Relaxed structures: Pm-3m SrTiO3(100) on I41/a SrWO4(001)

2 cells of SrTiO3(100) on 1 of SrWO4(001), with [01-1] along [100]; the film is strained by −2.0% and −2.0% in the plane and +1.5% along its normal. The learned potential PET-MAD placed the film on the substrate, for up to three pairs of terminations. DFT then relaxed up to 6 Å on each side of the interface, with the rest of the substrate held and the rest of the film rigid, and the same atoms of each slab alone.

The interface (58 O, 17 Sr, 10 Ti and 7 W atoms), relaxed in r2SCAN+rVV10:
92
Lattice="5.4062 0 0 0 5.4062 0 0 0 53.76" pbc="T T F"
O 4.549 1.18 7.171
O 0.85 4.234 7.17
Sr 2.697 2.704 8.122
W 5.401 0.002 8.171
O 1.288 0.875 9.089
O 4.111 4.533 9.088
O 4.134 1.89 10.077
O 1.267 3.517 10.078
W 5.404 2.703 11.039
Sr 2.701 0 11.051
O 0.777 1.449 12.038
O 4.627 3.958 12.038
O 3.48 1.431 13.038
O 1.926 3.975 13.038
Sr 0 0 14.026
W 2.703 2.703 14.026
O 1.431 1.926 15.015
O 3.975 3.48 15.015
O 3.975 0.777 15.998
O 1.431 4.629 15.998
W 2.703 0 16.987
Sr 0 2.703 16.987
O 1.926 1.272 17.975
O 3.48 4.134 17.975
O 4.629 1.272 18.959
O 0.777 4.134 18.959
W 0 0 19.948
Sr 2.703 2.703 19.948
O 1.272 0.777 20.936
O 4.134 4.629 20.936
O 4.167 1.915 21.931
O 1.242 3.49 21.936
W 5.406 2.703 22.944
Sr 2.702 5.405 22.893
O 0.848 1.464 23.921
O 4.573 3.959 23.914
O 3.593 1.435 24.795
O 1.838 3.992 24.845
W 2.72 2.699 25.72
Sr 5.405 0.009 25.937
O 3.901 3.528 26.748
O 1.579 1.82 26.751
O 0.006 5.376 28.415
O 2.713 5.338 28.793
Ti 1.472 1.295 28.884
Ti 4.166 3.981 28.878
O 0.052 2.667 28.989
O 2.76 2.64 29.072
Sr 4.136 1.307 30.72
Sr 1.454 3.981 30.738
O 1.318 1.135 30.779
O 4.195 4.178 30.775
O 2.893 2.519 32.662
O 0.195 2.8 32.733
O 5.304 0.11 32.839
Ti 1.412 1.283 32.764
Ti 4.134 4.024 32.764
O 2.607 5.208 32.791
O 1.405 1.306 34.728
Sr 4.109 1.306 34.728
Sr 1.405 4.009 34.728
O 4.109 4.009 34.728
Ti 1.405 1.306 36.709
O 0.054 2.658 36.709
O 2.757 2.658 36.709
Ti 4.109 4.009 36.709
O 0.054 5.361 36.709
O 2.757 5.361 36.709
O 1.405 1.306 38.689
Sr 4.109 1.306 38.689
Sr 1.405 4.009 38.689
O 4.109 4.009 38.689
Ti 1.405 1.306 40.669
O 0.054 2.658 40.669
O 2.757 2.658 40.669
Ti 4.109 4.009 40.669
O 0.054 5.361 40.669
O 2.757 5.361 40.669
O 1.405 1.304 42.63
Sr 4.112 1.309 42.596
Sr 1.409 4.012 42.596
O 4.109 4.008 42.63
O 0.053 2.654 44.618
O 2.758 2.655 44.618
O 0.055 5.359 44.618
O 2.756 5.357 44.618
Ti 1.41 1.308 44.659
Ti 4.113 4.011 44.659
Sr 4.113 1.309 46.41
Sr 1.41 4.012 46.41
O 1.405 1.303 46.591
O 4.108 4.006 46.591

The strained slab of Pm-3m SrTiO3(100) alone (30 O, 10 Sr and 10 Ti atoms), relaxed in r2SCAN+rVV10:
50
Lattice="5.4062 0 0 0 5.4062 0 0 0 32" pbc="T T F"
O 0.043 2.634 7.116
O 2.747 2.666 7.119
O 0.078 5.334 7.117
O 2.78 5.371 7.116
Ti 1.394 1.311 7.215
Ti 4.098 4.014 7.215
Sr 4.104 1.306 8.963
Sr 1.401 4.009 8.963
O 1.404 1.303 9.08
O 4.107 4.007 9.08
O 5.283 0.128 11.058
Ti 1.402 1.304 11.074
O 2.929 2.482 11.057
O 0.225 2.832 11.057
Ti 4.106 4.007 11.075
O 2.579 5.185 11.058
O 1.402 1.305 13.031
Sr 4.105 1.305 13.031
Sr 1.402 4.008 13.031
O 4.105 4.008 13.031
Ti 1.402 1.305 15.011
O 0.05 2.657 15.011
O 2.753 2.657 15.011
Ti 4.105 4.008 15.011
O 0.05 5.36 15.011
O 2.753 5.36 15.011
O 1.402 1.305 16.991
Sr 4.105 1.305 16.991
Sr 1.402 4.008 16.991
O 4.105 4.008 16.991
Ti 1.402 1.305 18.971
O 0.05 2.657 18.971
O 2.753 2.657 18.971
Ti 4.105 4.008 18.971
O 0.05 5.36 18.971
O 2.753 5.36 18.971
O 1.402 1.304 20.932
Sr 4.108 1.308 20.899
Sr 1.405 4.011 20.899
O 4.105 4.007 20.932
O 0.05 2.653 22.92
O 2.754 2.655 22.921
O 0.051 5.358 22.921
O 2.753 5.356 22.92
Ti 1.406 1.307 22.961
Ti 4.109 4.01 22.961
Sr 4.11 1.308 24.713
Sr 1.407 4.011 24.713
O 1.401 1.302 24.893
O 4.104 4.005 24.893

The interface (58 O, 17 Sr, 10 Ti and 7 W atoms), relaxed in r2SCAN+rVV10:
92
Lattice="5.4062 0 0 0 5.4062 0 0 0 53.76" pbc="T T F"
O 4.549 1.18 7.077
O 0.85 4.234 7.076
Sr 2.697 2.704 8.028
W 5.401 0.002 8.077
O 1.288 0.875 8.996
O 4.111 4.533 8.994
O 4.134 1.89 9.983
O 1.267 3.517 9.984
W 5.404 2.703 10.945
Sr 2.701 0 10.957
O 0.777 1.449 11.944
O 4.627 3.958 11.944
O 3.48 1.431 12.944
O 1.926 3.975 12.944
Sr 0 0 13.932
W 2.703 2.703 13.932
O 1.431 1.926 14.921
O 3.975 3.48 14.921
O 3.975 0.777 15.905
O 1.431 4.629 15.905
W 2.703 0 16.893
Sr 0 2.703 16.893
O 1.926 1.272 17.881
O 3.48 4.134 17.881
O 4.629 1.272 18.865
O 0.777 4.134 18.865
W 0 0 19.854
Sr 2.703 2.703 19.854
O 1.272 0.777 20.842
O 4.134 4.629 20.842
O 4.202 1.921 21.779
O 1.256 3.48 21.867
Sr 2.679 0.018 22.779
W 5.381 2.726 22.855
O 4.638 4.089 23.762
O 0.902 1.568 23.875
O 3.692 1.597 24.414
O 1.955 4.119 24.992
W 2.894 2.703 25.58
Sr 5.397 0.158 25.854
O 4.299 3.298 26.488
O 1.95 1.565 26.558
O 5.091 0.463 28.511
O 2.306 3.404 28.696
Sr 2.375 0.553 28.824
Sr 5.079 3.238 28.831
O 3.682 1.864 30.55
Ti 5.075 0.544 30.6
O 0.973 1.944 30.595
Ti 2.364 3.273 30.56
O 3.784 4.568 30.649
O 1.059 4.678 30.688
Sr 2.364 0.571 32.625
O 5.048 0.599 32.582
O 2.371 3.248 32.604
Sr 5.066 3.268 32.626
Ti 5.061 0.571 34.562
O 1.006 1.923 34.562
O 3.709 1.923 34.562
Ti 2.357 3.275 34.562
O 1.006 4.626 34.562
O 3.709 4.626 34.562
Sr 2.357 0.571 36.542
O 5.061 0.571 36.542
O 2.357 3.275 36.542
Sr 5.061 3.275 36.542
Ti 5.061 0.571 38.522
O 1.006 1.923 38.522
O 3.709 1.923 38.522
Ti 2.357 3.275 38.522
O 1.006 4.626 38.522
O 3.709 4.626 38.522
Sr 2.357 0.571 40.502
O 5.061 0.571 40.502
O 2.357 3.275 40.502
Sr 5.061 3.275 40.502
Ti 5.052 0.571 42.449
Ti 2.349 3.274 42.449
O 1.014 1.919 42.47
O 3.715 1.924 42.468
O 1.012 4.627 42.468
O 3.717 4.622 42.47
O 5.064 0.57 44.44
O 2.361 3.273 44.44
Sr 2.357 0.574 44.532
Sr 5.06 3.277 44.532
Ti 5.061 0.573 46.3
Ti 2.358 3.276 46.3
O 1.012 1.921 46.409
O 3.714 1.921 46.405
O 1.01 4.624 46.405
O 3.715 4.624 46.409

The strained slab of Pm-3m SrTiO3(100) alone (30 O, 10 Sr and 10 Ti atoms), relaxed in r2SCAN+rVV10:
50
Lattice="5.4062 0 0 0 5.4062 0 0 0 32" pbc="T T F"
O 4.835 0.728 7.106
O 2.13 3.432 7.106
Sr 2.132 0.731 7.252
Sr 4.835 3.434 7.252
Ti 4.835 0.731 9.045
Ti 2.131 3.434 9.045
O 0.951 1.909 9.085
O 3.653 2.25 9.084
O 0.609 4.612 9.085
O 3.312 4.953 9.085
Sr 2.132 0.729 11.112
O 4.834 0.729 11.066
O 2.131 3.432 11.066
Sr 4.834 3.432 11.112
Ti 4.834 0.729 13.04
O 0.78 2.081 13.04
O 3.483 2.081 13.04
Ti 2.131 3.432 13.04
O 0.78 4.784 13.04
O 3.483 4.784 13.04
Sr 2.131 0.729 15.02
O 4.834 0.729 15.02
O 2.131 3.432 15.02
Sr 4.834 3.432 15.02
Ti 4.834 0.729 17
O 0.78 2.081 17
O 3.483 2.081 17
Ti 2.131 3.432 17
O 0.78 4.784 17
O 3.483 4.784 17
Sr 2.131 0.729 18.98
O 4.834 0.729 18.98
O 2.131 3.432 18.98
Sr 4.834 3.432 18.98
Ti 4.826 0.729 20.927
O 0.788 2.077 20.948
O 3.489 2.082 20.946
Ti 2.123 3.432 20.927
O 0.786 4.785 20.946
O 3.491 4.78 20.948
O 4.838 0.728 22.918
O 2.135 3.431 22.918
Sr 2.131 0.732 23.009
Sr 4.834 3.435 23.009
Ti 4.835 0.731 24.778
Ti 2.131 3.434 24.778
O 0.785 2.079 24.887
O 3.487 2.079 24.883
O 0.784 4.782 24.883
O 3.488 4.782 24.887
